Relaxed surfaces of TiFeSb (P42/mmc)

Miller indices refer to the conventional cell with roughly a = 4.2 Å, c = 12.0 Å. A slab's termination, or an adsorbate's site, needn't be the most stable one. Unless it was free, the lattice is the bulk crystal's, which may come from another functional.

A (100) slab (12 Fe, 12 Sb and 12 Ti atoms, net moment 12.8 μB), relaxed in r2SCAN with the first 12 atoms held:
36
Lattice="4.2545 0 0 0 11.8496 0 0 0 25.3362" pbc="T T F"
Ti 0 0 11.604
Fe 2.127 1.487 11.604
Sb 0 2.962 11.604
Ti 0 5.925 11.604
Sb 0 8.887 11.604
Fe 2.127 10.363 11.604
Sb 2.127 0 13.732
Ti 2.127 2.962 13.732
Fe 0 4.438 13.732
Sb 2.127 5.925 13.732
Fe 0 7.411 13.732
Ti 2.127 8.887 13.732
Fe 2.127 1.285 7.095
Fe 2.127 10.565 7.095
Sb 0 2.909 7.243
Sb 0 8.941 7.243
Ti 0 5.925 7.517
Ti 0 0 7.799
Ti 2.127 2.896 9.382
Fe 0 4.431 9.407
Fe 0 7.419 9.407
Ti 2.127 8.954 9.382
Sb 2.127 5.925 9.501
Sb 2.127 0 9.555
Ti 0 0 15.937
Fe 2.127 1.452 15.915
Sb 0 2.955 15.852
Ti 0 5.925 15.895
Sb 0 8.895 15.852
Fe 2.127 10.397 15.915
Ti 2.127 2.98 17.901
Fe 0 4.587 17.881
Fe 0 7.263 17.881
Ti 2.127 8.87 17.901
Sb 2.127 0 18.107
Sb 2.127 5.925 18.516

A (001) slab (4 Fe, 4 Sb and 4 Ti atoms, net moment 4 μB), relaxed in r2SCAN with the first 6 atoms held:
12
Lattice="4.2545 0 0 0 4.2545 0 0 0 25.0631" pbc="T T F"
Sb 0 0 10.312
Ti 2.127 2.127 10.312
Fe 2.127 0 11.788
Ti 0 0 13.275
Sb 2.127 2.127 13.275
Fe 2.127 0 14.761
Sb 2.127 2.127 7.263
Ti 0 0 7.423
Fe 0 2.127 8.769
Ti 2.127 2.127 16.172
Sb 0 0 16.283
Fe 0 2.127 17.743

A (110) slab (16 Fe, 16 Sb and 16 Ti atoms, net moment 15.8 μB), relaxed in r2SCAN with the first 20 atoms held:
48
Lattice="6.0167 0 0 0 11.8496 0 0 0 26.7335" pbc="T T F"
Ti 0 0 11.863
Sb 3.008 0 11.863
Sb 0 2.962 11.863
Ti 3.008 2.962 11.863
Ti 0 5.925 11.863
Sb 3.008 5.925 11.863
Sb 0 8.887 11.863
Ti 3.008 8.887 11.863
Fe 1.504 1.487 13.367
Fe 4.513 4.438 13.367
Fe 4.513 7.411 13.367
Fe 1.504 10.363 13.367
Sb 0 0 14.871
Ti 3.008 0 14.871
Ti 0 2.962 14.871
Sb 3.008 2.962 14.871
Sb 0 5.925 14.871
Ti 3.008 5.925 14.871
Ti 0 8.887 14.871
Sb 3.008 8.887 14.871
Fe 4.648 4.633 7.476
Fe 4.648 7.217 7.476
Sb 0.908 5.925 7.784
Sb 0.125 0 8.842
Sb 3.047 3.049 8.818
Sb 3.047 8.801 8.818
Ti 0.074 3.087 8.885
Ti 0.074 8.763 8.885
Ti 3.045 0 8.969
Ti 4.326 5.925 9.383
Fe 1.406 4.662 10.19
Fe 1.406 7.188 10.19
Fe 4.503 1.46 10.286
Fe 4.503 10.39 10.286
Fe 1.495 4.465 16.448
Fe 1.495 7.384 16.448
Fe 4.415 1.263 16.544
Fe 4.415 10.587 16.544
Ti 1.317 0 17.35
Ti 3.082 2.838 17.848
Ti 0.037 5.925 17.765
Ti 3.082 9.012 17.848
Sb 0.038 2.876 17.915
Sb 3.133 5.925 17.892
Sb 0.038 8.974 17.915
Sb 3.916 0 18.949
Fe 1.639 1.292 19.258
Fe 1.639 10.558 19.258

A (101) slab (12 Fe, 12 Sb and 12 Ti atoms, net moment 13.7 μB), relaxed in r2SCAN with the first 14 atoms held:
36
Lattice="4.2545 0 0 0 12.5903 0 0 0 26.7126" pbc="T T F"
Ti 0 4.139 11.354
Sb 2.127 10.434 11.354
Ti 2.127 0.632 12.355
Sb 0 6.927 12.355
Fe 0 2.021 12.854
Fe 2.127 8.316 12.854
Sb 2.127 3.42 13.356
Ti 0 9.715 13.356
Fe 0 4.819 13.859
Fe 2.127 11.114 13.859
Ti 2.127 6.208 14.357
Sb 0 12.503 14.357
Ti 0 2.701 15.358
Sb 2.127 8.996 15.358
Sb 2.127 12.03 7.336
Sb 0 8.353 8.308
Ti 2.127 2.021 8.488
Fe 2.127 9.798 8.637
Fe 0 3.476 8.912
Sb 2.127 4.84 9.348
Ti 0 11.171 9.284
Fe 0 6.228 9.777
Fe 2.127 12.553 9.875
Ti 2.127 7.676 10.318
Sb 0 1.334 10.393
Sb 0 5.52 16.402
Ti 2.127 11.641 16.475
Fe 0 0.508 16.916
Ti 0 8.376 17.041
Fe 2.127 6.959 17.077
Sb 2.127 1.946 17.328
Fe 0 3.33 17.853
Fe 2.127 9.28 18.106
Ti 2.127 4.713 18.253
Sb 0 10.907 18.484
Ti 0 1.173 19.095

A (201) slab (20 Fe, 20 Sb and 20 Ti atoms, net moment 22.1 μB), relaxed in r2SCAN with the first 26 atoms held:
60
Lattice="4.2545 0 0 0 24.0781 0 0 0 26.2157" pbc="T T F"
Sb 0 2.164 11.014
Ti 2.127 14.203 11.014
Fe 0 15.656 11.275
Ti 0 5.08 11.538
Sb 2.127 17.119 11.538
Fe 0 18.582 11.8
Sb 0 7.996 12.061
Ti 2.127 20.035 12.061
Fe 2.127 9.448 12.322
Ti 0 10.911 12.584
Sb 2.127 22.951 12.584
Fe 2.127 12.375 12.847
Ti 2.127 1.788 13.108
Sb 0 13.827 13.108
Fe 0 3.241 13.369
Sb 2.127 4.704 13.631
Ti 0 16.743 13.631
Fe 0 6.167 13.894
Ti 2.127 7.62 14.155
Sb 0 19.659 14.155
Fe 2.127 21.111 14.416
Sb 2.127 10.536 14.678
Ti 0 22.575 14.678
Fe 2.127 24.038 14.941
Sb 0 1.412 15.202
Ti 2.127 13.451 15.202
Ti 0 6.055 7.596
Sb 0 8.941 7.789
Fe 2.127 10.535 7.954
Fe 2.127 13.047 8.434
Ti 0 11.666 8.875
Sb 0 14.599 8.856
Ti 2.127 2.571 9.06
Fe 0 4.054 9.196
Sb 2.127 5.491 9.423
Fe 0 6.974 9.645
Ti 0 17.484 9.645
Ti 2.127 8.487 9.879
Sb 0 20.46 9.914
Fe 2.127 22.151 9.97
Fe 2.127 0.597 10.567
Sb 2.127 11.299 10.585
Ti 0 23.273 10.818
Fe 0 14.961 15.528
Sb 2.127 16.423 15.71
Ti 0 4.317 15.753
Fe 0 17.832 15.966
Sb 0 7.213 16.231
Ti 2.127 19.411 16.162
Fe 2.127 8.657 16.487
Ti 0 10.127 16.825
Sb 2.127 22.231 16.834
Ti 2.127 1.087 17.212
Fe 2.127 11.596 17.259
Sb 0 13.079 17.3
Fe 0 2.647 17.485
Fe 0 5.23 17.944
Ti 2.127 6.758 18.2
Sb 2.127 3.815 18.388
Sb 2.127 9.562 18.892

A (114) slab (20 Fe, 20 Sb and 20 Ti atoms, net moment 19.2 μB), relaxed in r2SCAN:
60
Lattice="6.0167 0 0 0 16.8884 0 0 0 23.1508" pbc="T T F"
Sb 0.075 2.16 7.151
Sb 0.082 6.334 7.246
Sb 5.941 10.604 7.151
Sb 5.935 14.778 7.246
Fe 4.547 4.245 7.32
Fe 1.47 12.69 7.32
Fe 1.457 0.011 7.405
Ti 3.001 6.375 7.448
Fe 4.559 8.455 7.405
Ti 3.016 14.819 7.448
Ti 3.227 1.839 7.708
Ti 2.79 10.284 7.708
Ti 5.683 0.116 9.239
Ti 0.334 8.56 9.239
Fe 1.477 2.016 9.405
Sb 2.995 4.127 9.45
Fe 4.54 10.46 9.405
Sb 3.021 12.571 9.45
Ti 5.996 4.135 9.452
Fe 1.517 6.255 9.464
Ti 0.02 12.579 9.452
Fe 4.5 14.699 9.464
Sb 3.247 8.227 9.642
Sb 2.77 16.671 9.642
Sb 0.006 1.949 11.575
Ti 3.04 1.949 11.575
Fe 4.51 4.063 11.585
Sb 0 6.171 11.575
Ti 3.008 6.171 11.575
Fe 1.507 8.278 11.565
Ti 2.977 10.393 11.575
Sb 6.011 10.393 11.575
Fe 1.507 12.507 11.585
Sb 0 14.615 11.575
Ti 3.008 14.615 11.575
Fe 4.51 16.722 11.565
Sb 2.77 4.114 13.509
Sb 3.247 12.558 13.509
Fe 1.477 1.881 13.745
Fe 4.5 6.086 13.687
Ti 0.02 8.206 13.699
Sb 3.021 8.214 13.701
Fe 4.54 10.326 13.745
Fe 1.517 14.53 13.687
Sb 2.995 16.658 13.701
Ti 5.996 16.65 13.699
Ti 5.683 3.782 13.912
Ti 0.334 12.226 13.912
Ti 3.227 2.058 15.443
Ti 2.79 10.502 15.443
Fe 1.457 3.886 15.746
Ti 3.016 5.967 15.703
Fe 4.559 12.33 15.746
Ti 3.001 14.411 15.703
Fe 1.47 8.096 15.831
Fe 4.547 16.54 15.831
Sb 5.935 6.008 15.905
Sb 0.082 14.452 15.905
Sb 0.075 1.738 16
Sb 5.941 10.182 16

A (210) slab (24 Fe, 24 Sb and 24 Ti atoms, net moment 26.4 μB), relaxed in r2SCAN with the first 30 atoms held:
72
Lattice="9.5133 0 0 0 11.8496 0 0 0 26.1159" pbc="T T F"
Ti 1.903 0 11.155
Sb 1.903 2.962 11.155
Fe 6.659 4.438 11.155
Ti 1.903 5.925 11.155
Fe 6.659 7.411 11.155
Sb 1.903 8.887 11.155
Sb 4.757 0 12.107
Fe 0 1.487 12.107
Ti 4.757 2.962 12.107
Sb 4.757 5.925 12.107
Ti 4.757 8.887 12.107
Fe 0 10.363 12.107
Ti 7.611 0 13.058
Sb 7.611 2.962 13.058
Fe 2.854 4.438 13.058
Ti 7.611 5.925 13.058
Fe 2.854 7.411 13.058
Sb 7.611 8.887 13.058
Sb 0.951 0 14.009
Fe 5.708 1.487 14.009
Ti 0.951 2.962 14.009
Sb 0.951 5.925 14.009
Ti 0.951 8.887 14.009
Fe 5.708 10.363 14.009
Ti 3.805 0 14.961
Sb 3.805 2.962 14.961
Fe 8.562 4.438 14.961
Ti 3.805 5.925 14.961
Fe 8.562 7.411 14.961
Sb 3.805 8.887 14.961
Sb 0.131 2.895 7.277
Sb 0.131 8.954 7.277
Ti 0.254 5.925 7.443
Ti 0.306 0 7.836
Fe 7.654 1.27 8.049
Fe 7.654 10.579 8.049
Sb 3.08 0 8.199
Sb 2.981 5.925 8.282
Ti 2.826 2.922 8.415
Ti 2.826 8.927 8.415
Sb 5.73 2.945 9.177
Fe 0.999 4.451 9.212
Fe 0.999 7.399 9.212
Sb 5.73 8.904 9.177
Ti 5.789 0 9.425
Ti 5.611 5.925 9.409
Ti 8.578 2.922 10.132
Sb 8.545 5.925 10.139
Ti 8.578 8.928 10.132
Fe 3.806 1.494 10.181
Fe 3.806 10.356 10.181
Sb 8.527 0 10.288
Sb 6.634 0 15.904
Fe 1.907 1.494 15.936
Ti 6.633 2.973 15.919
Ti 6.633 8.877 15.919
Fe 1.907 10.356 15.936
Sb 6.606 5.925 15.971
Ti 0.006 0 16.843
Ti 1.533 5.925 16.76
Fe 4.444 4.657 16.912
Fe 4.444 7.192 16.912
Sb 9.504 3.017 16.959
Sb 9.504 8.833 16.959
Ti 2.903 2.944 17.742
Ti 2.903 8.905 17.742
Sb 2.907 0 17.875
Fe 7.728 1.224 17.977
Fe 7.728 10.625 17.977
Fe 1.257 4.608 18.639
Fe 1.257 7.242 18.639
Sb 3.51 5.925 19.069

A (100) slab (24 Fe, 24 Sb and 24 Ti atoms, net moment 25.5 μB), relaxed in r2SCAN:
72
Lattice="4.2545 0 0 0 23.6993 0 0 0 27.4634" pbc="T T F"
Sb 2.127 6.021 6.794
Sb 2.127 0.319 7.222
Ti 2.127 3.198 7.506
Fe 0 4.743 7.545
Fe 0 7.301 7.586
Ti 2.127 8.776 7.679
Fe 2.127 22.182 9.084
Fe 2.127 12.985 9.237
Sb 0 20.635 9.231
Ti 0 0.057 9.281
Sb 0 14.657 9.323
Fe 2.127 1.606 9.455
Sb 0 3.067 9.55
Fe 2.127 10.508 9.524
Ti 0 17.67 9.535
Ti 0 6.012 9.579
Sb 0 8.96 9.621
Ti 0 11.838 10.018
Fe 0 19.166 11.398
Ti 2.127 20.702 11.353
Sb 2.127 23.697 11.443
Ti 2.127 14.647 11.477
Fe 0 16.188 11.462
Sb 2.127 17.685 11.537
Ti 2.127 3.034 11.648
Fe 0 4.49 11.725
Sb 2.127 5.965 11.716
Fe 0 7.449 11.779
Ti 2.127 8.891 11.761
Sb 2.127 11.765 11.828
Sb 0 20.7 13.522
Fe 2.127 22.156 13.5
Fe 2.127 1.479 13.636
Ti 0 17.747 13.647
Ti 0 23.67 13.623
Sb 0 14.79 13.685
Sb 0 2.94 13.778
Ti 0 5.897 13.817
Ti 0 11.821 13.841
Fe 2.127 13.329 13.827
Sb 0 8.85 13.941
Fe 2.127 10.306 13.964
Sb 2.127 23.614 15.635
Fe 0 16.34 15.738
Sb 2.127 17.814 15.747
Fe 0 19.299 15.684
Ti 2.127 20.741 15.702
Ti 2.127 14.883 15.816
Sb 2.127 5.836 15.926
Ti 2.127 2.798 15.986
Fe 0 4.338 16.002
Sb 2.127 11.847 16.02
Fe 0 7.316 16.066
Ti 2.127 8.853 16.11
Ti 0 23.688 17.446
Sb 0 20.81 17.842
Ti 0 5.82 17.928
Sb 0 14.917 17.914
Ti 0 17.862 17.885
Fe 2.127 22.358 17.94
Fe 2.127 13.456 18.008
Sb 0 2.807 18.14
Fe 2.127 1.136 18.226
Sb 0 8.786 18.232
Ti 0 11.906 18.183
Fe 2.127 10.332 18.38
Ti 2.127 20.626 19.785
Fe 0 16.593 19.919
Fe 0 19.151 19.878
Ti 2.127 15.047 19.957
Sb 2.127 12.168 20.242
Sb 2.127 17.87 20.67
